Relaxed structures from a DFT study of a free-standing (101) film of 5 cation layers cut from tetragonal (P42/nmc) HfO2; indexed on a 3.6 × 3.6 × 5.2 Å cell, with 3 H2O taken up on each face per 45 Å² cell

They can include metastable forms, forms that only their symmetry keeps from distorting, and reference structures, such as a clean host or a free molecule. Many lattices were held, and may come from another functional. Learned potentials proposed many of the starting structures, and made any amorphous part.

A film (12 H, 20 Hf and 46 O atoms), relaxed in r2SCAN+rVV10:
78
Lattice="7.1306 0 0 3.5653 6.2695 0 0 0 31.7" pbc="T T F"
H 5.414 0.956 6.982
H 2.363 1.549 7.291
H 6.338 3.088 7.453
O 5.191 1.678 7.577
H 7.857 2.882 7.578
O 7.169 3.59 7.63
O 1.602 1.362 7.851
H 0.281 0.067 8.019
H 7.002 6.112 7.988
O 10.357 6.004 8.692
O 7.15 6.156 8.938
O 5.248 3.548 9.395
O 9.001 3.496 9.543
Hf 5.347 1.282 9.576
Hf 1.883 1.375 9.92
Hf 7.118 4.224 9.879
Hf 3.568 4.443 10.054
O 7.096 2.029 10.284
O 3.679 1.982 10.584
O 5.199 5.778 10.75
O 8.973 5.81 10.787
O 7.055 4.228 11.89
O 3.546 4.267 12.06
O 1.768 1.647 12.235
O 5.401 1.561 12.485
Hf 5.349 5.572 12.824
Hf 8.956 5.652 12.826
Hf 3.601 2.368 12.896
Hf 7.152 2.45 12.98
O 3.544 0.134 13.409
O 7.185 0.153 13.49
O 5.383 3.761 13.784
O 8.819 3.777 13.775
O 3.566 2.286 14.931
O 7.119 2.29 14.998
O 5.357 5.863 15.277
O 8.918 5.897 15.266
Hf 5.35 3.607 15.822
Hf 8.896 3.626 15.811
Hf 3.562 0.436 15.877
Hf 7.148 0.419 15.889
O 3.56 4.416 16.434
O 7.121 4.45 16.422
O 1.795 1.755 16.701
O 5.35 1.757 16.769
O 3.531 0.284 17.916
O 7.228 0.266 17.925
O 8.859 3.891 18.21
O 5.37 3.91 18.292
Hf 1.762 1.594 18.72
Hf 5.313 1.676 18.804
Hf 3.522 4.661 18.873
Hf 7.13 4.742 18.876
O 3.513 2.482 19.215
O 7.146 2.397 19.465
O 8.934 6.046 19.639
O 5.426 6.086 19.811
O 3.506 4.504 20.913
O 7.281 4.536 20.95
O 5.235 2.062 21.116
O 1.819 2.015 21.417
Hf 8.912 5.87 21.646
Hf 7.032 2.669 21.78
Hf 5.362 6.09 21.821
Hf 3.568 2.762 22.124
O 7.044 0.548 22.156
O 3.667 0.496 22.305
O 5.33 4.158 22.762
O 9.253 4.31 23.008
H 8.634 3.978 23.682
H 5.478 4.202 23.712
O 7.313 2.681 23.849
O 1.746 0.455 24.07
H 1.058 1.163 24.121
O 3.726 2.366 24.123
H 2.577 0.956 24.247
H 6.552 2.494 24.408
H 3.503 3.088 24.718

A film (12 H, 20 Hf and 46 O atoms), relaxed in r2SCAN+rVV10:
78
Lattice="7.1306 0 0 3.5653 6.2695 0 0 0 32.3" pbc="T T F"
H 1.734 0.711 6.999
H 5.871 1.103 7.493
H 2.587 2.72 7.51
O 1.433 1.412 7.584
H 4.127 2.628 7.681
O 3.384 3.277 7.726
O 5.077 1.137 8.037
H 3.74 5.555 8.045
H 7.247 6.12 8.152
O 6.556 5.739 8.722
O 3.642 5.732 8.988
O 8.426 3.236 9.431
Hf 1.525 1.01 9.606
O 5.181 3.336 9.835
Hf 3.132 3.913 9.948
Hf 5.195 1.234 10.084
O 3.255 1.8 10.232
Hf 6.872 4.315 10.198
O 8.675 5.527 10.701
O 7.056 1.564 10.782
O 5.524 5.756 11.083
O 3.159 3.916 11.945
O 7.194 3.985 12.21
O 5.007 1.451 12.306
Hf 8.796 5.324 12.815
O 1.714 1.511 12.928
Hf 6.871 2.085 12.992
Hf 5.335 5.641 13.089
Hf 3.445 2.407 13.317
O 10.515 6.226 13.268
O 5.149 3.694 13.829
O 7.195 6.186 13.832
O 9.169 3.861 14.22
O 6.772 2.035 14.999
O 3.7 2.177 15.358
O 5.145 5.909 15.372
Hf 5.354 3.49 15.901
O 8.962 5.936 15.967
Hf 3.428 0.242 16.068
Hf 9.053 3.802 16.232
O 7.083 4.378 16.333
Hf 7.126 0.553 16.399
O 1.649 1.868 16.943
O 3.771 4.405 16.927
O 5.707 2.009 17.301
O 3.311 0.183 18.08
O 0.199 0.35 18.472
O 8.851 4.128 18.468
Hf 1.905 1.637 18.983
O 5.531 4.088 19.031
Hf 3.58 4.672 19.211
Hf 5.61 1.959 19.307
O 3.635 2.533 19.372
Hf 7.249 4.989 19.485
O 7.473 2.594 19.994
O 5.285 0.06 20.091
O 2.189 0.128 20.355
O 3.39 4.557 21.217
O 5.423 2.481 21.518
O 7.369 4.786 21.599
O 2.094 2.244 22.067
Hf 9.172 5.998 22.103
Hf 7.284 2.809 22.216
Hf 2.215 0.131 22.352
O 7.297 0.708 22.465
Hf 3.823 3.034 22.694
O 4.052 0.808 22.869
O 5.269 4.583 23.313
O 9.487 4.574 23.578
H 8.795 4.192 24.148
O 7.399 2.907 24.263
H 5.17 4.761 24.255
O 1.965 0.768 24.575
H 1.221 1.416 24.619
O 3.915 2.632 24.716
H 2.761 1.325 24.79
H 6.605 2.941 24.805
H 3.614 3.333 25.301
